Relaxed structures: RuO2 on InP(110)

The contact is strained to fit the semiconductor's face, in one or more orientations, and the learned potential PET-MAD chose the terminations. DFT then relaxed each cell, with the semiconductor's middle held.

A periodic cell with two interfaces (In24O58P25Ru24), relaxed in r2SCAN:
131
Lattice="4.1745 5.9036 0 -4.1745 5.9036 0 -0.0174 4.1395 41.2391" pbc="T T T"
In 0 5.904 1.044
P -2.087 7.38 1.044
P 2.087 7.38 1.044
In 0 11.807 1.044
P 0 4.428 3.131
In -2.087 8.855 3.131
In 2.087 8.855 3.131
P 0 10.331 3.131
In 0 5.904 5.218
P -2.087 7.38 5.218
P 2.087 7.379 5.218
In 0 11.807 5.218
P 0 4.367 7.206
In -2.075 8.838 7.331
In 2.077 8.839 7.326
P 0.001 10.332 7.348
In 0.004 5.857 9.212
P -2.029 7.361 9.443
P 2.026 7.363 9.425
In 0 11.882 9.369
P 0.05 4.129 10.986
O 0.157 10.907 11.266
In -2.256 8.283 11.82
In 2.203 8.325 11.801
P -0.453 11.086 12.67
P -0.487 5.082 12.837
O -1.334 6.36 12.798
O 2.938 6.503 12.796
O -1.34 9.853 12.954
O -1.256 3.824 13.314
O 0.876 8.185 13.454
O -3.187 8.111 13.668
O 0.657 5.29 13.836
O 0.595 11.059 13.776
Ru -2.48 6.631 14.785
Ru 1.69 6.838 14.765
Ru 1.629 9.547 14.838
Ru -2.464 9.644 14.795
O 2.577 5.288 15.618
O -1.535 8.132 15.587
O -1.603 5.141 15.703
O 2.704 8.196 15.682
O 0.599 3.721 16.299
O 0.535 6.719 16.277
O 0.456 9.61 16.317
O 0.558 12.604 16.282
Ru -0.315 2.267 17.22
Ru -0.344 5.198 17.176
Ru -0.416 8.15 17.186
Ru -0.407 11.132 17.16
O -1.332 6.647 18.044
O 2.856 6.711 18.047
O -1.357 9.647 18.022
O -1.288 3.739 18.064
O 0.787 5.228 18.726
O 0.738 8.167 18.734
O 0.738 11.105 18.709
O -3.387 8.153 18.766
Ru -2.473 6.659 19.614
Ru 1.707 6.7 19.607
Ru -2.457 9.648 19.612
Ru 1.696 9.646 19.596
O -1.517 8.151 20.449
O 2.672 8.182 20.442
O -1.503 5.2 20.472
O -1.502 11.124 20.453
O 0.59 3.756 21.172
O 0.581 6.687 21.162
O 0.573 9.625 21.16
O 0.576 12.586 21.182
Ru -0.379 5.219 22.028
Ru -0.391 8.154 22.016
Ru 3.798 8.181 22.005
Ru -0.377 11.098 22.016
O 2.872 6.688 22.844
O -1.34 6.696 22.904
O -1.332 9.617 22.905
O 2.838 9.654 22.884
O 0.787 5.209 23.573
O 0.785 8.141 23.559
O -3.444 8.183 23.591
O 0.742 11.117 23.6
Ru 1.778 6.678 24.399
Ru 1.701 9.624 24.434
Ru -2.494 6.707 24.455
Ru -2.463 9.639 24.465
O -1.599 5.231 25.297
O 2.686 8.18 25.266
O -1.471 11.067 25.292
O -1.578 8.164 25.396
O 0.609 6.67 25.911
O 0.523 3.821 26.033
O 0.585 9.547 26.038
O 0.496 12.602 25.983
Ru -0.469 5.326 26.824
Ru 3.757 8.211 26.796
Ru -0.356 11.052 26.803
Ru -0.373 8.032 26.899
O 2.683 6.607 27.689
O 2.873 9.73 27.719
O -1.528 6.747 27.981
O -0.914 9.541 28.012
O 0.739 5.276 28.601
O 0.835 7.774 28.704
O -3.542 8.13 28.653
O 0.647 11.488 28.653
P 1.668 6.483 28.834
P -2.716 6.873 28.99
In 0.443 9.651 29.719
In -0.722 4.016 29.81
O 2.323 6.336 30.2
In -2.128 6.969 31.586
P -0.093 8.518 31.914
P 0.114 14.509 31.922
In 2.143 7.305 32.089
In -0.013 10.066 33.949
P 2.067 11.539 33.856
In -0.029 4.157 33.954
P -2.106 11.515 33.966
In -2.105 7.091 36.021
In 2.07 7.091 36.021
P -0.017 8.567 36.021
P -0.017 14.471 36.021
In -0.017 4.139 38.108
In -0.017 10.043 38.108
P -2.105 11.519 38.108
P 2.07 11.519 38.108
In -2.105 7.091 40.195
In 2.07 7.091 40.195
P -0.017 8.567 40.195
P -0.017 14.471 40.195

A periodic cell with two interfaces (In56O83P56Ru32), relaxed in r2SCAN:
227
Lattice="4.1745 5.9036 0 -12.5235 5.9036 0 -4.0458 0.4524 40.5502" pbc="T T T"
P -2.087 1.476 1.044
In -12.523 5.904 1.044
In -8.349 5.904 1.044
In -4.175 5.904 1.044
In 0 5.904 1.044
P -10.436 7.38 1.044
P -6.262 7.379 1.044
P -2.087 7.379 1.044
In -6.262 2.952 3.131
In -2.087 2.952 3.131
P -8.349 4.428 3.131
P -4.175 4.428 3.131
P 0 4.428 3.131
In -10.436 8.855 3.131
In -6.262 8.855 3.131
P -8.349 10.331 3.131
P -2.087 1.476 5.218
In -12.523 5.904 5.218
In -8.349 5.904 5.218
In -4.175 5.904 5.218
In 0 5.904 5.218
P -10.436 7.38 5.218
P -6.262 7.38 5.218
P -2.087 7.38 5.218
In -2.072 2.995 7.246
In -6.261 2.953 7.336
P -8.399 4.377 7.318
P -4.166 4.444 7.325
P 0.021 4.448 7.318
In -10.436 8.84 7.337
In -6.307 8.815 7.283
P -8.354 10.323 7.281
P -6.352 7.135 9.232
P -2.078 1.534 9.301
In -12.553 5.949 9.307
In -8.508 5.79 9.444
In -4.11 5.943 9.399
In 0.056 5.913 9.417
P -10.47 7.41 9.501
P -2.027 7.407 9.475
In -6.551 8.696 11.131
In -1.938 3.022 11.338
P -8.381 10.356 11.312
P -8.503 4.038 11.388
P -4.111 4.433 11.479
In -6.215 2.937 11.613
P 0.012 4.619 11.579
In -10.483 8.916 11.599
O -7.236 7.508 12.803
P -1.71 1.532 13.328
In -12.421 5.718 13.567
In -9.028 4.278 13.789
In -3.872 5.324 13.787
In 0.485 5.872 13.896
P -5.923 2.365 14.159
P -6.857 7.025 14.184
P -10.208 8.793 14.229
O -5.316 6.798 14.302
O -4.413 2.069 14.379
O -10.586 5.34 14.397
O -9 9.785 14.449
O -7.593 5.716 14.503
O -2.553 6.972 14.498
O -1.618 2.449 14.595
O -11.501 9.561 14.575
O -6.066 3.516 15.215
O -7.045 8.05 15.327
O -9.864 7.787 15.397
O -0.746 5.187 15.534
O -12.366 6.523 15.621
O -4.501 9.236 15.595
O -3.499 4.712 15.667
O 1.659 6.11 15.767
Ru -10.654 6.043 16.332
Ru -1.266 1.558 16.43
Ru -4.293 3.054 16.424
Ru -7.436 4.698 16.397
Ru -2.198 6.06 16.431
Ru -5.259 7.587 16.376
Ru -8.503 9.11 16.396
Ru 0.86 4.515 16.504
O -8.835 5.716 17.116
O -6.074 5.954 17.097
O -7.167 10.358 17.111
O -2.614 2.649 17.227
O 0.039 2.909 17.159
O -3.587 7.128 17.199
O -0.914 7.371 17.182
O -9.906 10.01 17.259
O -7.061 3.835 18.125
O -4.357 4.017 18.127
O -10.636 6.995 18.076
O -8.066 8.258 18.111
O -5.351 8.496 18.098
O -1.857 5.262 18.187
O 0.827 5.447 18.213
O -13.363 6.703 18.2
Ru -5.723 5.137 18.901
Ru -8.862 6.632 18.866
Ru -12.033 8.007 18.939
Ru -3.625 8.082 18.928
Ru -6.747 9.568 18.889
Ru -2.625 3.612 18.953
Ru -0.537 6.572 18.965
Ru -9.931 10.964 18.976
O -3.382 1.969 19.722
O -0.875 3.194 19.748
O -9.618 4.984 19.652
O -7.112 6.214 19.681
O -4.39 6.429 19.692
O -1.895 7.673 19.747
O -10.71 9.322 19.712
O -8.165 10.566 19.729
O -8.907 7.553 20.625
O -7.842 3.126 20.661
O -5.352 4.344 20.703
O -2.664 4.556 20.696
O -14.144 6.012 20.704
O -11.616 7.221 20.71
O -6.368 8.78 20.671
O -0.162 5.78 20.75
Ru -9.233 4.189 21.446
Ru -7.164 7.157 21.426
Ru -3.006 1.17 21.508
Ru -6.11 2.718 21.491
Ru -0.931 4.143 21.486
Ru -12.394 5.588 21.491
Ru -4.042 5.64 21.498
Ru -10.317 8.542 21.476
O -1.712 2.505 22.233
O -7.942 5.532 22.213
O -4.39 2.262 22.33
O -10.644 5.192 22.302
O -5.451 6.683 22.263
O -2.729 6.97 22.264
O -11.715 9.588 22.301
O -9.028 9.888 22.259
O -6.135 3.743 23.175
O -0.97 5.139 23.196
O -12.398 6.638 23.173
O -9.832 7.684 23.217
O -7.193 8.182 23.158
O -4.606 9.199 23.191
O -3.652 4.799 23.317
O 1.54 6.197 23.281
Ru -7.569 4.687 23.932
Ru -10.722 6.174 24.004
Ru -2.333 6.173 24.014
Ru -13.886 7.558 23.955
Ru -5.544 7.658 23.953
Ru -8.711 9.041 24.035
Ru -11.815 10.51 24.047
Ru -4.473 3.147 24.086
O -1.294 7.588 24.676
O -12.767 8.964 24.738
O -6.56 6.192 24.783
O -10.226 9.826 24.835
O -2.798 2.576 24.897
O -11.934 4.816 25.04
O -9.217 5.215 24.995
O -4.012 6.721 25.214
O -5.834 8.746 25.69
O -7.677 3.628 25.778
O 0.38 5.53 25.801
O -13.652 6.618 25.832
O -8.655 8.135 25.891
O -4.702 4.301 26.026
O -11.17 6.861 26.035
O -2.375 5.215 26.067
P -12.357 5.856 26.134
P -9.197 4.102 26.221
P -3.857 5.613 26.32
In -1.581 3.139 26.552
In -7.037 7.202 26.615
In -10.329 8.786 26.855
P -12.111 10.595 27.127
In -6.281 3.616 27.284
O -12.473 5.185 27.503
O -6.971 5.482 27.855
P -1.928 2.013 28.93
In -4.189 6.502 28.867
P -6.084 1.88 29.05
In 0.253 6.347 29.043
P -6.155 8.092 29.029
In -12.387 6.417 29.248
P -10.163 7.643 29.17
In -7.948 6.368 29.536
In -1.96 3.452 31.047
P -4.043 4.943 30.987
In -10.317 9.256 31.129
P -12.365 10.791 31.142
In -6.032 3.339 31.173
P -12.443 4.869 31.233
In -6.149 9.375 31.184
P -8.144 4.747 31.385
In -4.04 6.33 33.177
In 0.173 6.34 33.24
P -6.114 7.84 33.245
P -14.49 7.893 33.192
P -6.097 1.886 33.261
In -12.422 6.39 33.273
In -8.204 6.395 33.313
P -10.311 7.831 33.258
In -6.133 3.404 35.332
In -1.959 3.404 35.332
P -12.395 4.88 35.332
P -8.22 4.88 35.332
P -4.046 4.88 35.332
In -10.307 9.308 35.332
In -6.133 9.308 35.332
P -12.395 10.784 35.332
P -6.133 1.928 37.419
In -12.395 6.356 37.419
In -8.22 6.356 37.419
In -4.046 6.356 37.419
In 0.129 6.356 37.419
P -14.482 7.832 37.419
P -10.307 7.832 37.419
P -6.133 7.832 37.419
In -6.133 3.404 39.507
In -1.959 3.404 39.507
P -12.395 4.88 39.507
P -8.22 4.88 39.507
P -4.046 4.88 39.507
In -10.307 9.308 39.507
In -6.133 9.308 39.507
P -12.395 10.784 39.507
